Relaxed point defects in Nb2Mo2MnAlSiBe (P4/mbm)

Each is one defect in a periodic cell, named by the atoms that it adds and removes. Nearby atoms may have rearranged, and its site needn't be the most stable one. Unless it was free, the lattice is the bulk crystal's, which may come from another functional.

One Nb vacancy (Al8Be8Mn8Mo16Nb15Si8), relaxed in r2SCAN:
63
Lattice="6.302 6.302 0 -6.302 6.302 0 0 0 11.624" pbc="T T T"
Si 3.975 7.126 0.009
Si 0.905 2.412 0.084
Si -0.739 4.056 0.084
Si 2.195 5.346 0.188
Nb -1.022 2.129 1.824
Nb -2.152 5.235 1.815
Nb 4.247 5.271 1.794
Nb -4.218 7.301 1.815
Nb 2.12 7.398 1.794
Nb -1.067 8.386 1.843
Nb 1.063 10.516 1.816
Al 2.992 3.216 2.967
Al 0.065 6.143 2.967
Al 6.287 6.292 3.149
Al 3.14 9.438 3.15
Mo 0.999 2.105 4.246
Mo -1.046 4.15 4.246
Mo -4.197 5.256 4.211
Mo 4.173 7.324 4.239
Mo -2.084 7.369 4.18
Mo 0.994 8.369 4.193
Mo -1.083 10.446 4.193
Mo 2.148 5.299 4.251
Be -0.816 2.335 5.842
Be 0.807 3.957 5.824
Be -2.345 5.513 5.786
Be 3.955 5.487 5.818
Mn -0.006 6.302 5.779
Be -3.94 7.108 5.786
Be 2.336 7.106 5.818
Be -0.809 8.644 5.819
Mn -3.151 9.447 5.779
Mn 3.143 9.448 5.822
Be 0.789 10.242 5.791
Mn -0.005 12.596 5.822
Mo 1.047 2.104 7.405
Mo -1.047 4.198 7.405
Mo -4.195 5.258 7.395
Mo 2.12 5.271 7.402
Mo -2.126 7.327 7.411
Mo 4.189 7.34 7.42
Mo 1.042 8.423 7.408
Mo -1.03 10.495 7.408
Al 0.003 6.311 8.484
Al 6.291 6.308 8.527
Al 3.157 9.442 8.526
Al -3.142 9.456 8.484
Nb 1.083 4.233 9.782
Nb -2.066 5.233 9.816
Nb 4.182 5.245 9.832
Nb 2.094 7.333 9.832
Nb -4.22 7.387 9.816
Nb -1.054 8.399 9.784
Nb 1.061 10.514 9.795
Nb -1.026 2.125 9.853
Mn 0.006 0.024 11.604
Mn -3.127 3.157 11.604
Si -3.987 5.466 11.597
Mn -0.001 6.351 11.578
Si -2.313 7.14 11.611
Si 0.839 8.63 11.619
Mn -3.102 9.451 11.578
Si -0.823 10.292 11.619

One Mo vacancy (Al8Be8Mn8Mo15Nb16Si8), relaxed in r2SCAN:
63
Lattice="6.302 6.302 0 -6.302 6.302 0 0 0 11.624" pbc="T T T"
Si 0.846 2.335 0.019
Si -0.816 3.997 0.019
Si 2.296 5.447 0.008
Si -3.993 5.46 0.002
Mn 6.295 6.306 0.012
Si 3.959 7.11 0.025
Si 0.841 8.614 0.016
Mn 3.155 9.446 0.012
Si -0.839 10.294 0.016
Nb -1.076 2.075 1.778
Nb -2.094 5.243 1.811
Nb -4.21 7.359 1.811
Nb -1.056 8.397 1.764
Nb 1.054 10.507 1.841
Nb 1.085 4.236 1.904
Nb 4.153 5.174 1.882
Nb 2.023 7.304 1.882
Al -0.01 0.027 3.084
Al -3.124 3.141 3.084
Al -0.242 6.401 3.383
Al -3.052 9.211 3.383
Mo 0.903 2.189 4.208
Mo -0.962 4.054 4.208
Mo -4.219 5.234 4.153
Mo 2.114 5.265 4.193
Mo 4.199 7.35 4.227
Mo 1.134 8.422 4.23
Mo -1.031 10.587 4.23
Be -1.002 8.451 5.504
Be -2.23 5.609 5.648
Be -3.844 7.223 5.648
Mn -3.128 3.183 5.791
Be 3.957 5.524 5.821
Mn -6.27 6.325 5.791
Be 2.373 7.108 5.821
Be 0.824 10.277 5.763
Be -0.831 2.32 5.889
Mn 3.134 3.231 5.904
Be 0.828 3.979 5.858
Mn 0.08 6.285 5.904
Mo -4.108 5.345 7.32
Mo 1.072 2.106 7.394
Mo -1.045 4.223 7.394
Mo 2.132 5.283 7.44
Mo -2.126 7.327 7.423
Mo 4.178 7.329 7.442
Mo 0.969 8.444 7.361
Mo -1.009 10.422 7.361
Al 0.006 6.316 8.534
Al -3.137 9.459 8.534
Al 3.124 9.468 8.452
Al 0.015 12.577 8.452
Nb -1.071 2.08 9.812
Nb 1.047 4.198 9.792
Nb -2.093 5.229 9.804
Nb 4.224 5.25 9.809
Nb -4.224 7.36 9.804
Nb 2.099 7.375 9.809
Nb -1.055 8.398 9.83
Nb 1.064 10.517 9.807
Mn 3.149 3.15 11.575
Mn -0.001 6.3 11.575
Si -2.325 7.128 11.62

One Mn vacancy (Al8Be8Mn7Mo16Nb16Si8, net moment 2.6 μB), relaxed in r2SCAN:
63
Lattice="6.302 6.302 0 -6.302 6.302 0 0 0 11.624" pbc="T T T"
Si 0.791 2.178 0
Mn -3.151 3.151 0
Mn 3.151 3.151 0
Si -0.817 3.958 0
Si -4.124 5.511 0
Si 2.344 5.485 0
Mn 0 6.302 0
Si -2.344 7.119 0
Si 4.124 7.093 0
Si 0.817 8.646 0
Si -0.791 10.426 0
Nb 1.077 4.191 1.789
Nb -2.111 5.225 1.789
Nb 2.111 7.379 1.789
Nb -1.077 8.413 1.789
Nb -1.071 2.118 1.862
Nb 4.184 5.231 1.862
Nb -4.184 7.373 1.862
Nb 1.071 10.486 1.862
Al 0 0 3.122
Al -3.151 3.151 3.142
Al 3.151 3.151 3.142
Al 0 6.302 3.067
Mo 1.042 2.106 4.231
Mo -1.037 4.199 4.21
Mo -4.196 5.26 4.231
Mo 2.103 5.265 4.21
Mo -2.103 7.339 4.21
Mo 4.196 7.344 4.231
Mo 1.037 8.405 4.21
Mo -1.042 10.497 4.231
Mn 0 0 5.812
Be -0.806 2.367 5.812
Mn -3.151 3.151 5.812
Mn 3.151 3.151 5.812
Be 0.796 3.961 5.812
Be -2.341 5.506 5.812
Be 3.935 5.496 5.812
Mn 0 6.302 5.812
Be -3.935 7.108 5.812
Be 2.341 7.098 5.812
Be -0.796 8.643 5.812
Be 0.806 10.237 5.812
Mo 1.042 2.106 7.393
Mo -1.037 4.199 7.414
Mo -4.196 5.26 7.393
Mo 2.103 5.265 7.414
Mo -2.103 7.339 7.414
Mo 4.196 7.344 7.393
Mo 1.037 8.405 7.414
Mo -1.042 10.497 7.393
Al 0 0 8.502
Al -3.151 3.151 8.482
Al 3.151 3.151 8.482
Al 0 6.302 8.556
Nb -1.071 2.118 9.762
Nb 1.077 4.191 9.835
Nb -2.111 5.225 9.835
Nb 4.184 5.231 9.762
Nb -4.184 7.373 9.762
Nb 2.111 7.379 9.835
Nb -1.077 8.413 9.835
Nb 1.071 10.486 9.762

One Be vacancy (Al8Be7Mn8Mo16Nb16Si8), relaxed in r2SCAN:
63
Lattice="6.302 6.302 0 -6.302 6.302 0 0 0 11.624" pbc="T T T"
Si 0.83 2.309 0
Mn 3.143 3.146 0
Si -0.842 3.981 0
Si -3.985 5.468 0
Si 2.315 5.467 0
Mn -0.005 6.294 0
Si -2.324 7.129 0
Si 3.983 7.134 0
Si 0.822 8.611 0
Mn 3.146 9.45 0
Si -0.842 10.276 0
Mn -0.003 12.599 0
Nb -1.065 2.085 1.833
Nb 1.058 4.209 1.817
Nb -2.094 5.23 1.833
Nb 4.21 5.234 1.816
Nb -4.223 7.359 1.833
Nb 2.083 7.361 1.816
Nb -1.074 8.379 1.819
Nb 1.062 10.515 1.809
Al 3.154 3.155 3.138
Al 0.003 6.305 3.139
Al 3.119 9.436 3.151
Al -0.017 12.572 3.152
Mo 1.025 2.113 4.207
Mo -1.038 4.176 4.207
Mo -4.128 5.325 4.184
Mo 2.106 5.257 4.221
Mo 4.18 7.331 4.229
Mo -2.061 7.392 4.28
Mo 0.95 8.473 4.267
Mo -0.98 10.402 4.267
Mn -0.001 0.006 5.812
Be -0.803 2.348 5.812
Mn -3.144 3.15 5.812
Mn 3.143 3.153 5.812
Be 0.8 3.95 5.812
Be -2.322 5.494 5.812
Be 3.953 5.472 5.812
Mn 0.002 6.294 5.812
Be -3.959 7.131 5.812
Be 2.321 7.105 5.812
Be 0.91 10.363 5.812
Mo -2.061 7.392 7.344
Mo 1.025 2.113 7.417
Mo -1.038 4.176 7.417
Mo -4.128 5.325 7.439
Mo 2.106 5.257 7.403
Mo 4.18 7.331 7.395
Mo 0.95 8.473 7.357
Mo -0.98 10.402 7.357
Al 3.154 3.155 8.486
Al 0.003 6.305 8.485
Al 3.119 9.436 8.473
Al -0.017 12.572 8.472
Nb -1.065 2.085 9.791
Nb 1.058 4.209 9.807
Nb -2.094 5.23 9.791
Nb 4.21 5.234 9.808
Nb -4.223 7.359 9.791
Nb 2.083 7.361 9.808
Nb -1.074 8.379 9.805
Nb 1.062 10.515 9.815

One Al vacancy (Al7Be8Mn8Mo16Nb16Si8, net moment 0.8 μB), relaxed in r2SCAN:
63
Lattice="6.302 6.302 0 -6.302 6.302 0 0 0 11.624" pbc="T T T"
Si 0.851 2.281 0.014
Mn -3.151 3.151 0.029
Mn 3.151 3.151 0.029
Si -0.835 3.942 0.026
Si -4.021 5.451 0.014
Si 2.36 5.467 0.026
Si -2.36 7.137 0.026
Si 4.021 7.153 0.014
Si 0.835 8.662 0.026
Si -0.851 10.323 0.014
Nb 1.061 4.218 1.811
Nb -2.084 5.241 1.811
Nb 2.084 7.363 1.811
Nb -1.061 8.386 1.811
Nb -0.973 1.996 1.919
Nb 4.306 5.329 1.919
Nb -4.306 7.275 1.919
Nb 0.973 10.608 1.919
Al -3.151 3.151 3.109
Al 3.151 3.151 3.109
Al 0 6.302 3.121
Mo 0.983 2.032 4.156
Mo -1.051 4.203 4.214
Mo -4.27 5.319 4.156
Mo 2.099 5.251 4.214
Mo 4.27 7.285 4.156
Mo -2.099 7.353 4.214
Mo 1.051 8.401 4.214
Mo -0.983 10.572 4.156
Mn 0 0 5.792
Be -0.806 2.331 5.796
Mn -3.151 3.151 5.791
Mn 3.151 3.151 5.791
Be 0.803 3.921 5.776
Be -2.381 5.499 5.776
Be 3.971 5.496 5.796
Mn 0 6.302 5.808
Be -3.971 7.108 5.796
Be 2.381 7.105 5.776
Be -0.803 8.683 5.776
Be 0.806 10.273 5.796
Mo 1.031 2.119 7.407
Mo -1.04 4.198 7.384
Mo -4.183 5.271 7.407
Mo 2.104 5.262 7.384
Mo -2.104 7.342 7.384
Mo 4.183 7.333 7.407
Mo 1.04 8.406 7.384
Mo -1.031 10.485 7.407
Al 0 0 8.487
Al -3.151 3.151 8.483
Al 3.151 3.151 8.483
Al 0 6.302 8.515
Nb -1.051 2.095 9.779
Nb 1.074 4.212 9.832
Nb -2.09 5.228 9.832
Nb 4.207 5.251 9.779
Nb -4.207 7.353 9.779
Nb 2.09 7.376 9.832
Nb -1.074 8.392 9.832
Nb 1.051 10.509 9.779
Mn 0 0 11.523
Mn 0 6.302 11.616

One Si vacancy (Al8Be8Mn8Mo16Nb16Si7), relaxed in r2SCAN:
63
Lattice="6.302 6.302 0 -6.302 6.302 0 0 0 11.624" pbc="T T T"
Mn -0.003 0.016 0
Si 0.869 2.355 0
Mn -3.135 3.148 0
Si -0.796 4.02 0
Si -3.993 5.46 0
Mn 0.003 6.313 0
Si -2.321 7.132 0
Si 3.932 7.083 0
Si 0.846 8.6 0
Mn -3.14 9.456 0
Si -0.853 10.299 0
Nb 1.143 4.293 1.743
Nb -1.036 2.115 1.791
Nb -2.104 5.235 1.819
Nb 4.172 5.25 1.798
Nb -4.218 7.349 1.819
Nb 2.099 7.323 1.798
Nb -1.061 8.392 1.811
Nb 1.05 10.503 1.813
Al -0.01 6.294 3.112
Al 6.278 6.295 3.1
Al -3.159 9.443 3.112
Al 3.144 9.429 3.1
Mo 1.029 2.107 4.216
Mo -1.044 4.18 4.216
Mo -4.198 5.255 4.209
Mo 2.115 5.266 4.201
Mo -2.113 7.34 4.225
Mo 4.189 7.339 4.22
Mo 1.035 8.4 4.214
Mo -1.052 10.488 4.214
Be -0.803 2.348 5.812
Mn 3.146 3.148 5.812
Be 0.805 3.956 5.812
Be -2.356 5.492 5.812
Be 3.945 5.496 5.812
Mn -0.003 6.297 5.812
Mn 6.294 6.299 5.812
Be -3.961 7.097 5.812
Be 2.345 7.095 5.812
Be -0.801 8.651 5.812
Mn 3.148 9.445 5.812
Be 0.793 10.245 5.812
Mo 1.029 2.107 7.408
Mo -1.044 4.18 7.408
Mo -4.198 5.255 7.415
Mo 2.115 5.266 7.423
Mo -2.113 7.34 7.399
Mo 4.189 7.339 7.404
Mo 1.035 8.4 7.41
Mo -1.052 10.488 7.41
Al -0.01 6.294 8.512
Al 6.278 6.295 8.524
Al -3.159 9.443 8.512
Al 3.144 9.429 8.524
Nb -1.036 2.115 9.833
Nb -2.104 5.235 9.805
Nb 4.172 5.25 9.826
Nb -4.218 7.349 9.805
Nb 2.099 7.323 9.826
Nb -1.061 8.392 9.813
Nb 1.05 10.503 9.811
Nb 1.143 4.293 9.881
